Relaxed crystal structures

CaIn2O4 (Fd-3m), relaxed in HSE06:
{"group": "Fd-3m", "origin": 2, "cell": {"a": 9.268}, "sites": [["Ca", "8a", 0.125, 0.125, 0.125], ["In", "16d", 0.5, 0.5, 0.5], ["O", "32e", 0.2642, 0.2642, 0.2642]]}

Ba2InTaO6 (Fm-3m), relaxed in HSE06:
{"group": "Fm-3m", "cell": {"a": 8.29}, "sites": [["Ba", "8c", 0.25, 0.25, 0.25], ["In", "4a", 0, 0, 0], ["Ta", "4b", 0.5, 0.5, 0.5], ["O", "24e", 0.2605, 0, 0]]}

InTaO4 (P2/c), relaxed in HSE06:
{"group": "P2/c", "cell": {"a": 4.835, "b": 5.8, "c": 5.163, "beta": 91.36}, "sites": [["In", "2e", 0, 0.1762, 0.25], ["Ta", "2f", 0.5, 0.6721, 0.25], ["O", "4g", 0.2397, 0.122, 0.5996], ["O", "4g", 0.2866, 0.3961, 0.0641]]}

NaInSi2O6 (C2/c), relaxed in HSE06:
{"group": "C2/c", "cell": {"a": 9.959, "b": 9.166, "c": 5.393, "beta": 107.68}, "sites": [["Na", "4e", 0, 0.1989, 0.25], ["In", "4e", 0, 0.6058, 0.25], ["Si", "8f", 0.2084, 0.0859, 0.7505], ["O", "8f", 0.1196, 0.4206, 0.1521], ["O", "8f", 0.1418, 0.244, 0.6818], ["O", "8f", 0.1522, 0.0095, 0.9777]]}

InNbO4 (P2/c), relaxed in HSE06:
{"group": "P2/c", "cell": {"a": 4.844, "b": 5.791, "c": 5.14, "beta": 91.1}, "sites": [["In", "2e", 0, 0.1807, 0.25], ["Nb", "2f", 0.5, 0.6768, 0.25], ["O", "4g", 0.2404, 0.1213, 0.5996], ["O", "4g", 0.2866, 0.3964, 0.0619]]}

Ba2InNbO6 (Fm-3m), relaxed in HSE06:
{"group": "Fm-3m", "cell": {"a": 8.284}, "sites": [["Ba", "8c", 0.25, 0.25, 0.25], ["In", "4a", 0, 0, 0], ["Nb", "4b", 0.5, 0.5, 0.5], ["O", "24e", 0.2609, 0, 0]]}

LiInSiO4 (Pnma), relaxed in HSE06:
{"group": "Pnma", "cell": {"a": 10.506, "b": 6.074, "c": 4.848}, "sites": [["Li", "4a", 0, 0, 0], ["In", "4c", 0.2244, 0.25, 0.4786], ["Si", "4c", 0.4113, 0.25, 0.9233], ["O", "4c", 0.0536, 0.25, 0.7053], ["O", "4c", 0.4019, 0.25, 0.2539], ["O", "8d", 0.1631, 0.5418, 0.2722]]}

LiInSi2O6 (C2/c), relaxed in HSE06:
{"group": "C2/c", "cell": {"a": 9.843, "b": 9.126, "c": 5.397, "beta": 110.91}, "sites": [["Li", "4e", 0, 0.2397, 0.25], ["In", "4e", 0, 0.8906, 0.25], ["Si", "8f", 0.1984, 0.4153, 0.7181], ["O", "8f", 0.1226, 0.0827, 0.1633], ["O", "8f", 0.1257, 0.258, 0.6309], ["O", "8f", 0.148, 0.4819, 0.953]]}

Sr2InTaO6 (P21/c), relaxed in HSE06:
{"group": "P2_1/c", "cell": {"a": 5.724, "b": 5.765, "c": 9.92, "beta": 125.17}, "sites": [["Sr", "4e", 0.2556, 0.0302, 0.7496], ["In", "2a", 0, 0, 0], ["Ta", "2d", 0.5, 0, 0.5], ["O", "4e", 0.1915, 0.0169, 0.2608], ["O", "4e", 0.2615, 0.7054, 0.0351], ["O", "4e", 0.3339, 0.2261, 0.0377]]}

NaSrInWO6 (F-43m), relaxed in HSE06:
{"group": "F-43m", "cell": {"a": 8.038}, "sites": [["Na", "4a", 0, 0, 0], ["Sr", "4b", 0.5, 0.5, 0.5], ["In", "4c", 0.25, 0.25, 0.25], ["W", "4d", 0.75, 0.75, 0.75], ["O", "24g", 0.5136, 0.25, 0.25]]}

SrLaInO4 (Pca21), relaxed in HSE06:
{"group": "Pca2_1", "cell": {"a": 12.477, "b": 5.969, "c": 5.853}, "sites": [["Sr", "4a", 0.1482, 0.2032, 0], ["La", "4a", 0.146, 0.6899, 0.4808], ["In", "4a", 0.0004, 0.2459, 0.4894], ["O", "4a", 0.0295, 0.4588, 0.7816], ["O", "4a", 0.0335, 0.9494, 0.6882], ["O", "4a", 0.1694, 0.303, 0.4104], ["O", "4a", 0.1745, 0.7778, 0.0867]]}
